Relaxed point defects in Mg2CdTeSe2 (Cmc21)

Each is one defect in a periodic cell, named by the atoms that it adds and removes. Nearby atoms may have rearranged, and its site needn't be the most stable one. Unless it was free, the lattice is the bulk crystal's, which may come from another functional.

Ag in place of one Cd atom (AgCd7Mg16Se16Te8, charge -1), relaxed in r2SCAN+rVV10:
48
Lattice="0 -7.4976 7.0644 0 -7.4976 -7.0644 13.0823 0 0" pbc="T T T"
Se 4.277 -10.048 -4.49
Se 8.807 -10.049 -4.488
Se 2.297 -6.313 -4.514
Se 10.786 -6.311 -4.516
Te 0.001 -9.896 -4.431
Te 6.541 -6.126 -4.392
Cd 6.542 -8.853 -3.718
Ag 0.001 -5.177 -3.747
Mg 2.327 -8.642 -3.545
Mg 10.757 -8.641 -3.547
Mg 4.165 -4.931 -3.539
Mg 8.917 -4.931 -3.538
Se 4.272 -12.459 -0.958
Se 8.81 -12.457 -0.957
Se 2.278 -8.707 -0.965
Se 10.805 -8.707 -0.967
Se 4.267 -4.96 -0.956
Se 8.816 -4.959 -0.954
Se 2.267 -1.211 -0.975
Se 10.817 -1.212 -0.977
Te 0.001 -12.586 -0.904
Te 6.541 -8.853 -0.884
Te 0.004 -5.123 -0.932
Te 6.542 -1.344 -0.873
Cd 6.542 -6.123 -0.183
Cd 0.001 -2.445 -0.203
Cd 6.541 -13.615 -0.146
Cd 0 -9.861 -0.127
Mg 2.316 -13.838 0.019
Mg 10.766 -13.839 0.017
Mg 4.203 -10.081 0.007
Mg 8.88 -10.08 0.008
Mg 2.29 -6.32 -0.003
Mg 10.795 -6.319 -0.006
Mg 4.197 -2.58 -0.001
Mg 8.885 -2.579 0
Se 4.268 -10.035 2.578
Se 8.814 -10.036 2.579
Se 2.281 -6.288 2.573
Se 10.802 -6.287 2.57
Te 6.542 -6.16 2.647
Te 0 -9.943 2.656
Cd 0 -5.111 3.342
Cd 6.541 -8.884 3.364
Mg 2.279 -8.678 3.51
Mg 10.802 -8.677 3.509
Mg 4.214 -4.923 3.538
Mg 8.868 -4.923 3.539

Ag in place of one Cd atom (AgCd7Mg16Se16Te8, charge +1, atomic moments summing to 1.3 μB), relaxed in r2SCAN+rVV10:
48
Lattice="0 -7.4976 7.0644 0 -7.4976 -7.0644 13.0823 0 0" pbc="T T T"
Se 8.823 -10.052 -4.473
Te -0.001 -9.954 -4.451
Se 4.254 -10.04 -4.491
Te 6.537 -6.18 -4.453
Se 2.318 -6.26 -4.439
Se 10.75 -6.272 -4.419
Ag 13.074 -5.258 -3.891
Cd 6.539 -8.892 -3.714
Mg 2.314 -8.674 -3.527
Mg 10.765 -8.689 -3.512
Mg 4.269 -4.892 -3.51
Mg 8.798 -4.903 -3.488
Te 13.07 -5.026 -1.059
Se 4.262 -12.442 -0.989
Se 8.818 -12.447 -0.971
Se 2.242 -8.713 -0.953
Se 4.285 -4.932 -0.951
Se 2.291 -1.17 -0.951
Te 6.543 -8.836 -0.897
Se 10.84 -8.721 -0.939
Se 8.787 -4.939 -0.93
Te 6.547 -1.334 -0.892
Se 10.802 -1.178 -0.932
Te 13.078 -12.619 -0.832
Cd 6.537 -13.603 -0.215
Cd 0.004 -9.912 -0.161
Cd 6.531 -6.135 -0.156
Cd 0.013 -2.297 -0.217
Mg 2.338 -6.316 -0.068
Mg 2.361 -13.796 0.046
Mg 4.222 -10.072 -0.019
Mg 8.859 -10.076 -0.002
Mg 10.735 -6.325 -0.048
Mg 4.229 -2.559 0.009
Mg 8.86 -2.565 0.025
Mg 10.718 -13.803 0.064
Se 4.286 -10.035 2.55
Se 2.212 -6.315 2.513
Se 10.856 -6.33 2.532
Se 8.795 -10.049 2.567
Te 0.001 -9.975 2.715
Te 6.536 -6.14 2.658
Cd 6.542 -8.865 3.354
Cd 13.074 -5.154 3.419
Mg 2.376 -8.671 3.544
Mg 4.174 -4.936 3.506
Mg 8.896 -4.948 3.525
Mg 10.703 -8.686 3.565

Ag in place of one Cd atom (AgCd7Mg16Se16Te8, charge +3), loosely relaxed in r2SCAN+rVV10:
48
Lattice="0 -7.4976 7.0644 0 -7.4976 -7.0644 13.0823 0 0" pbc="T T T"
Se 10.4 -6.505 -4.638
Te 6.444 -6.194 -4.596
Se 4.209 -9.908 -4.493
Se 2.388 -6.162 -4.385
Te 13.026 -9.866 -4.316
Cd 6.54 -8.845 -3.734
Mg 10.546 -8.773 -3.567
Mg 8.671 -4.961 -3.612
Mg 2.287 -8.648 -3.441
Mg 4.428 -4.818 -3.427
Te 1.15 -4.193 -3.355
Ag 11.942 -5.542 -2.987
Se 4.273 -12.407 -1.052
Se 8.807 -12.438 -1.105
Se 8.841 -4.899 -1.062
Se 10.749 -8.669 -0.995
Te 6.523 -1.321 -1.044
Se 10.818 -1.202 -1.034
Te 6.549 -8.784 -0.937
Se 2.257 -8.655 -0.895
Se 4.364 -4.883 -0.904
Se 2.286 -1.103 -0.866
Cd 13.035 -9.842 -0.801
Te 13.05 -12.568 -0.722
Te 0.174 -4.936 -0.714
Cd 6.552 -13.604 -0.349
Cd 6.629 -6.094 -0.189
Mg 10.657 -13.809 -0.077
Mg 4.264 -10.062 -0.089
Mg 8.816 -10.11 -0.091
Mg 10.665 -6.318 -0.068
Mg 8.811 -2.541 -0.076
Mg 2.37 -13.677 0
Mg 4.27 -2.51 0.037
Cd 13.068 -2.101 -0.038
Mg 2.565 -6.341 0.087
Se 8.851 -10.099 2.47
Se 4.235 -10.033 2.487
Se 10.902 -6.258 2.483
Se 8.693 -2.618 2.458
Se 2.242 -6.228 2.607
Te 6.503 -6.175 2.602
Cd 6.58 -8.905 3.192
Mg 8.841 -4.943 3.41
Cd 0.006 -5.106 3.517
Mg 4.23 -4.793 3.457
Mg 10.34 -8.445 3.579
Mg 2.949 -8.321 3.782

Ag in place of one Cd atom (AgCd7Mg16Se16Te8, charge +2, atomic moments summing to 0.6 μB), loosely relaxed in r2SCAN+rVV10:
48
Lattice="0 -7.4976 7.0644 0 -7.4976 -7.0644 13.0823 0 0" pbc="T T T"
Ag 0.004 -5.87 -4.602
Se 4.265 -10.103 -4.512
Se 8.815 -10.108 -4.504
Se 2.468 -6.324 -4.53
Se 10.622 -6.318 -4.523
Te 6.55 -6.193 -4.469
Te -0.001 -9.884 -4.146
Cd 6.54 -8.926 -3.746
Mg 2.458 -8.654 -3.494
Mg 10.621 -8.654 -3.494
Mg 4.314 -4.863 -3.521
Mg 8.775 -4.859 -3.512
Se 4.305 -12.364 -1.054
Se 8.777 -12.362 -1.05
Se 4.292 -4.879 -0.973
Se 8.793 -4.88 -0.964
Cd -0.001 -9.832 -0.91
Te 6.541 -8.786 -0.932
Se 2.295 -8.609 -0.923
Se 10.786 -8.61 -0.924
Te 0 -4.689 -0.862
Te 6.54 -1.283 -0.934
Se 2.27 -1.126 -0.889
Se 10.805 -1.124 -0.878
Te 0.001 -12.582 -0.716
Cd 6.542 -13.563 -0.227
Cd 6.541 -6.096 -0.203
Mg 2.484 -13.74 -0.016
Mg 10.599 -13.735 -0.011
Mg 4.251 -10.033 -0.026
Mg 8.829 -10.031 -0.023
Mg 2.378 -6.225 -0.036
Mg 10.706 -6.228 -0.027
Mg 4.252 -2.521 0.007
Mg 8.824 -2.522 0.016
Cd 13.08 -1.976 0.155
Se 4.265 -10.024 2.538
Se 8.821 -10.026 2.541
Se 2.164 -6.426 2.543
Se 10.921 -6.435 2.552
Te 6.542 -6.144 2.598
Cd 6.544 -8.833 3.313
Cd 0 -5.196 3.475
Mg 4.169 -4.998 3.457
Mg 8.916 -5.005 3.462
Mg 2.365 -8.78 3.637
Mg 10.722 -8.79 3.647
Te 13.077 -10.913 3.711

Ag in place of one Cd atom (AgCd15Mg32Se32Te16, atomic moments summing to 0.6 μB), relaxed in r2SCAN+rVV10:
96
Lattice="0 -14.9952 0 -13.0823 -7.4976 0 0 -7.4976 -14.1287" pbc="T T T"
Mg -2.34 -21.336 -14.071
Mg -10.738 -13.837 -14.08
Se -8.801 -25.039 -11.562
Se -10.82 -21.301 -11.563
Se -8.809 -17.559 -11.569
Se -4.275 -17.546 -11.559
Se -2.256 -13.804 -11.561
Se -4.271 -10.066 -11.567
Se -2.29 -21.307 -11.526
Te -6.555 -21.148 -11.487
Se -10.792 -13.803 -11.537
Te -6.525 -13.653 -11.487
Te 0.001 -9.906 -11.488
Te -13.078 -24.919 -11.367
Ag -0.001 -20.145 -10.897
Cd -6.528 -23.873 -10.784
Cd -13.079 -20.121 -10.769
Cd -6.548 -16.378 -10.784
Mg -10.72 -23.663 -10.577
Mg -8.876 -19.923 -10.596
Mg -4.209 -19.93 -10.61
Mg -10.745 -16.163 -10.623
Mg -2.355 -16.168 -10.576
Mg -8.872 -12.43 -10.618
Mg -4.203 -12.431 -10.595
Mg -2.337 -8.673 -10.614
Te -0.006 -4.964 -8.103
Se -10.785 -23.66 -8.009
Se -8.812 -19.924 -8.024
Se -4.292 -19.924 -8.035
Te -6.549 -16.328 -7.957
Se -10.825 -16.192 -8.044
Se -2.299 -16.161 -8.008
Se -8.794 -12.424 -8.041
Se -4.273 -12.43 -8.023
Te -6.531 -8.83 -7.956
Se -2.259 -8.697 -8.036
Te 0 -12.598 -7.947
Cd -6.549 -21.104 -7.238
Cd -13.081 -17.37 -7.24
Cd -0.001 -17.263 -7.249
Mg -10.757 -13.796 -7.157
Cd -6.539 -13.607 -7.239
Mg -4.227 -17.558 -7.057
Mg -8.879 -17.549 -7.061
Mg -8.855 -10.06 -7.06
Mg -4.205 -10.056 -7.056
Mg -2.332 -6.302 -7.147
Mg -10.743 -21.29 -7.046
Mg -2.34 -13.792 -7.045
Se -10.832 -13.782 -4.568
Se -2.251 -6.286 -4.56
Se -10.819 -21.276 -4.48
Se -8.819 -17.527 -4.488
Se -4.27 -17.533 -4.491
Se -2.264 -13.779 -4.478
Se -8.811 -10.035 -4.494
Se -4.263 -10.033 -4.483
Te -6.538 -13.638 -4.418
Te 0.001 -9.899 -4.417
Te -6.544 -6.141 -4.417
Te -0.001 -2.401 -4.436
Cd -6.542 -16.368 -3.707
Cd -13.081 -12.628 -3.711
Cd 0 -12.615 -3.663
Cd -6.54 -8.872 -3.706
Mg -8.886 -12.42 -3.559
Mg -4.196 -4.922 -3.555
Mg -8.873 -19.905 -3.521
Mg -2.332 -16.157 -3.53
Mg -10.765 -16.148 -3.536
Mg -4.209 -12.41 -3.516
Mg -10.75 -8.66 -3.533
Mg -2.316 -8.653 -3.532
Se -8.815 -19.946 -0.954
Se -2.267 -16.196 -0.965
Se -8.818 -12.453 -0.985
Se -10.814 -8.7 -0.968
Se -4.264 -4.957 -0.982
Te -6.539 -16.337 -0.886
Se -10.834 -16.204 -0.95
Te -13.081 -12.59 -0.897
Se -4.264 -12.453 -0.948
Te -6.539 -8.842 -0.885
Se -2.244 -8.708 -0.945
Te 0 -12.616 -0.844
Cd -6.544 -13.609 -0.179
Cd -6.54 -6.113 -0.179
Cd 0 -2.365 -0.175
Cd -13.079 -17.405 -0.106
Mg -8.871 -17.567 -0.002
Mg -10.751 -13.822 -0.003
Mg -8.874 -10.078 -0.009
Mg -4.207 -10.074 0.001
Mg -2.328 -6.325 -0.002
Mg -4.207 -2.581 -0.007
